Relaxed structures: Cmcm TaB(111) on I41md NbP(103)

5 cells of TaB(111) on 4 of NbP(103), with [31-4] along [33-1]; the film is strained by +0.4% and −1.0% in the plane and +0.3% along its normal. The learned potential PET-MAD placed the film on the substrate, for up to three pairs of terminations. DFT then relaxed up to 6 Å on each side of the interface, with the rest of the substrate held and the rest of the film rigid, and the same atoms of each slab alone.

The interface (60 B, 40 Nb, 40 P and 60 Ta atoms), relaxed in r2SCAN+rVV10:
200
Lattice="-5.0015 7.5827 0 -8.3358 -7.5827 0 0 0 38.4" pbc="T T F"
P -8.334 -7.247 7.187
P -10.001 0.336 7.187
P -6.667 0.336 7.187
P -3.332 0.336 7.187
Nb -6.667 -5.372 7.275
Nb -8.334 2.21 7.275
Nb -5 2.21 7.275
Nb -1.666 2.211 7.275
Nb -10.001 -2.038 7.681
Nb -6.667 -2.038 7.681
Nb -3.333 -2.038 7.681
Nb -5 5.545 7.681
P -8.334 -3.767 8.049
P -5 -3.767 8.049
P -6.667 3.816 8.049
P -3.333 3.816 8.049
Nb -11.669 0.129 9.281
Nb -8.335 0.129 9.281
Nb -5.001 0.129 9.281
Nb -1.666 0.129 9.281
Nb -10.002 -4.239 9.979
Nb -6.668 -4.238 9.979
P -10.004 -1.672 10.045
P -6.67 -1.672 10.045
P -3.336 -1.672 10.045
Nb -8.335 3.344 9.979
Nb -5.001 3.344 9.979
P -5.003 5.91 10.045
P -8.337 -6.06 10.624
P -10.004 1.522 10.624
P -6.669 1.522 10.624
P -3.335 1.522 10.624
Nb -11.67 -2.085 11.881
Nb -8.336 -2.085 11.881
Nb -5.001 -2.085 11.881
Nb -6.669 5.497 11.881
P -10.003 -3.894 12.512
P -6.669 -3.894 12.512
Nb -11.67 1.156 12.507
Nb -8.336 1.156 12.507
Nb -5.001 1.156 12.507
Nb -1.667 1.156 12.507
P -8.336 3.689 12.512
P -5.001 3.689 12.512
P -3.357 -0.64 13.127
P -4.985 6.939 13.128
P -9.985 -0.655 13.164
P -6.669 -0.654 13.166
Nb -8.351 -4.279 14.395
Nb -5.002 -4.294 14.381
Nb -6.657 3.306 14.378
Nb -3.326 3.306 14.391
Nb -1.677 -1.037 14.95
P -11.696 1.485 14.976
P -8.271 1.49 15.014
P -1.699 1.492 15.006
Nb -11.64 -1.036 15.051
Nb -8.32 -1.024 15.084
Nb -5.017 -1.021 15.073
P -4.998 1.501 15.056
P -6.698 -2.848 15.639
P -3.334 -2.831 15.592
P -4.992 4.766 15.585
P -9.953 -2.83 15.689
Nb -9.985 1.073 16.76
Nb -8.351 -6.487 16.863
Nb -6.643 1.123 17.011
Nb -3.369 1.068 16.967
P -1.615 -0.697 17.325
Nb -5.017 -3.24 17.405
Nb -6.665 4.397 17.461
Nb -3.354 4.481 17.455
P -11.638 -0.601 17.603
Nb -8.292 -3.232 17.712
P -5.031 -0.734 17.654
P -6.638 -5.057 17.843
P -8.296 -0.662 17.782
P -8.416 2.616 17.995
P -1.716 2.573 17.987
P -4.956 2.749 18.078
B -11.451 -1.448 19.459
B -7.211 0.242 19.527
B -6.653 -4.26 19.594
B -2.714 1.674 19.575
Ta -6.204 -1.981 19.686
Ta -1.861 -0.612 19.686
Ta -10.977 0.871 19.678
B -7.408 4.736 19.674
Ta -6.675 2.447 19.829
Ta -10.524 -3.581 19.917
Ta -4.651 0.369 20.016
Ta -8.607 -5.745 20.119
Ta -9.02 -1.201 20.169
Ta -9.34 3.355 20.244
Ta -5.011 4.781 20.152
B -8.092 -3.366 20.291
B -3.781 -1.876 20.344
B -12.847 -0.444 20.355
B -8.516 1.123 20.426
B -4.063 2.649 20.401
B -7.488 -2.244 21.718
B -3.171 -0.724 21.727
B -12.159 0.757 21.724
B -7.86 2.281 21.803
B -3.52 3.796 21.785
Ta -6.634 -4.483 21.907
Ta -11.312 -1.466 21.909
Ta -6.964 0.064 21.914
Ta -2.606 1.56 21.924
Ta -7.307 4.615 21.949
Ta -9.377 -3.608 22.381
Ta -5.063 -2.073 22.362
Ta -0.729 -0.576 22.367
Ta -9.749 0.935 22.386
Ta -5.396 2.448 22.371
B -8.531 -5.834 22.524
B -4.523 0.244 22.518
B -4.879 4.779 22.549
B -8.853 -1.278 22.556
B -9.21 3.278 22.582
B -7.885 -4.674 23.936
B -3.572 -3.149 23.946
B -8.233 -0.128 23.925
B -3.893 1.391 23.932
B -4.229 5.941 23.932
Ta -7.353 -2.344 24.114
Ta -3.025 -0.829 24.12
Ta -12.031 0.681 24.11
Ta -7.694 2.203 24.13
Ta -3.355 3.717 24.129
Ta -5.456 -4.499 24.575
Ta -10.124 -1.466 24.575
Ta -5.79 0.051 24.575
Ta -1.455 1.567 24.575
Ta -6.123 4.601 24.575
B -9.26 -3.688 24.759
B -4.926 -2.172 24.759
B -9.594 0.861 24.759
B -5.259 2.378 24.759
B -5.592 6.928 24.759
B -8.284 -7.079 26.129
B -8.617 -2.529 26.129
B -4.282 -1.013 26.129
B -8.951 2.02 26.129
B -4.616 3.537 26.129
Ta -7.751 -4.751 26.314
Ta -8.084 -0.201 26.314
Ta -3.75 1.315 26.314
Ta -8.418 4.348 26.314
Ta -4.083 5.865 26.314
Ta -10.52 -3.862 26.768
Ta -6.186 -2.346 26.768
Ta -1.851 -0.829 26.768
Ta -10.854 0.687 26.768
Ta -6.519 2.204 26.768
B -5.318 -4.568 26.948
B -9.986 -1.535 26.948
B -5.652 -0.018 26.948
B -1.317 1.498 26.948
B -5.985 4.531 26.948
B -9.016 -4.926 28.328
B -4.681 -3.41 28.328
B -9.349 -0.377 28.328
B -5.014 1.14 28.328
B -5.348 5.689 28.328
Ta -8.154 -7.147 28.525
Ta -8.487 -2.598 28.525
Ta -4.153 -1.081 28.525
Ta -8.821 1.952 28.525
Ta -4.486 3.468 28.525
Ta -6.589 -4.737 28.94
Ta -11.257 -1.704 28.94
Ta -6.922 -0.187 28.94
Ta -2.588 1.329 28.94
Ta -7.256 4.362 28.94
B -10.395 -3.929 29.146
B -6.061 -2.412 29.146
B -1.726 -0.896 29.146
B -10.729 0.621 29.146
B -6.394 2.138 29.146
Ta -8.885 -4.983 30.666
Ta -4.55 -3.467 30.666
B -9.757 -2.761 30.681
B -5.423 -1.244 30.681
Ta -9.218 -0.434 30.666
B -1.088 0.272 30.681
Ta -4.884 1.083 30.666
B -10.091 1.789 30.681
B -5.756 3.305 30.681
Ta -5.217 5.632 30.666
Ta -7.297 -2.586 31.121
Ta -2.962 -1.07 31.121
Ta -11.965 0.447 31.121
Ta -7.63 1.963 31.121
Ta -3.296 3.48 31.121
B -6.516 -4.812 31.263
B -11.184 -1.779 31.263
B -6.849 -0.262 31.263
B -2.515 1.254 31.263
B -7.183 4.287 31.263

The strained slab of Cmcm TaB(111) alone (60 B and 60 Ta atoms), relaxed in r2SCAN+rVV10:
120
Lattice="-5.0015 7.5827 0 -8.3358 -7.5827 0 0 0 25.6" pbc="T T F"
B -6.73 -4.43 6.965
B -11.398 -1.397 6.965
B -7.063 0.12 6.965
B -2.729 1.636 6.965
B -7.397 4.67 6.965
Ta -10.607 -3.603 7.111
Ta -6.273 -2.087 7.111
Ta -1.938 -0.57 7.111
Ta -10.941 0.946 7.111
Ta -6.606 2.463 7.111
B -8.162 -3.449 7.484
B -3.827 -1.932 7.484
B -12.83 -0.416 7.484
B -8.496 1.101 7.483
B -4.161 2.618 7.484
Ta -8.676 -5.768 7.588
Ta -9.009 -1.219 7.588
Ta -4.675 0.298 7.588
Ta -9.343 3.331 7.588
Ta -5.008 4.847 7.588
B -7.483 -2.244 9.107
B -3.148 -0.728 9.107
B -12.151 0.789 9.107
B -7.816 2.305 9.107
B -3.481 3.822 9.107
Ta -6.626 -4.477 9.289
Ta -11.294 -1.444 9.289
Ta -6.959 0.073 9.289
Ta -2.625 1.589 9.289
Ta -7.293 4.622 9.289
Ta -9.385 -3.586 9.712
Ta -5.051 -2.069 9.712
Ta -0.716 -0.553 9.712
Ta -9.719 0.964 9.712
Ta -5.384 2.48 9.712
B -8.525 -5.814 9.916
B -8.859 -1.265 9.916
B -4.524 0.252 9.916
B -9.192 3.285 9.916
B -4.858 4.801 9.916
B -7.889 -4.65 11.293
B -3.554 -3.134 11.293
B -8.222 -0.101 11.293
B -3.888 1.416 11.293
B -4.221 5.966 11.293
Ta -7.341 -2.324 11.479
Ta -3.006 -0.807 11.479
Ta -12.009 0.709 11.479
Ta -7.674 2.226 11.479
Ta -3.34 3.742 11.479
Ta -5.442 -4.479 11.932
Ta -10.11 -1.446 11.932
Ta -5.776 0.07 11.932
Ta -1.441 1.587 11.932
Ta -6.109 4.62 11.932
B -9.246 -3.669 12.116
B -4.912 -2.152 12.116
B -9.58 0.881 12.116
B -5.245 2.397 12.116
B -5.578 6.947 12.116
B -8.27 -7.06 13.486
B -8.603 -2.51 13.486
B -4.268 -0.993 13.486
B -8.937 2.04 13.486
B -4.602 3.556 13.486
Ta -7.737 -4.731 13.671
Ta -8.07 -0.182 13.671
Ta -3.736 1.335 13.671
Ta -8.404 4.368 13.671
Ta -4.069 5.884 13.671
Ta -10.506 -3.843 14.126
Ta -6.172 -2.327 14.126
Ta -1.837 -0.81 14.126
Ta -10.84 0.706 14.126
Ta -6.505 2.223 14.126
B -5.304 -4.549 14.305
B -9.972 -1.516 14.305
B -5.638 0.001 14.305
B -1.303 1.517 14.305
B -5.971 4.55 14.305
B -9.002 -4.907 15.685
B -4.667 -3.391 15.685
B -9.335 -0.358 15.685
B -5 1.159 15.685
B -5.334 5.708 15.685
Ta -8.14 -7.128 15.882
Ta -8.473 -2.579 15.882
Ta -4.139 -1.062 15.882
Ta -8.807 1.971 15.882
Ta -4.472 3.487 15.882
Ta -6.575 -4.718 16.297
Ta -11.243 -1.685 16.297
Ta -6.908 -0.168 16.297
Ta -2.574 1.349 16.297
Ta -7.242 4.382 16.297
B -10.381 -3.909 16.503
B -6.047 -2.393 16.503
B -1.712 -0.876 16.503
B -10.715 0.64 16.503
B -6.38 2.157 16.503
Ta -8.871 -4.964 18.024
Ta -4.536 -3.448 18.024
B -9.743 -2.742 18.038
B -5.409 -1.225 18.038
Ta -9.204 -0.415 18.024
B -1.074 0.291 18.038
Ta -4.87 1.102 18.024
B -10.077 1.808 18.038
B -5.742 3.324 18.038
Ta -5.203 5.651 18.024
Ta -7.283 -2.567 18.479
Ta -2.948 -1.051 18.479
Ta -11.951 0.466 18.479
Ta -7.616 1.982 18.479
Ta -3.282 3.499 18.479
B -6.502 -4.793 18.62
B -11.17 -1.76 18.62
B -6.835 -0.243 18.62
B -2.501 1.274 18.62
B -7.169 4.307 18.62
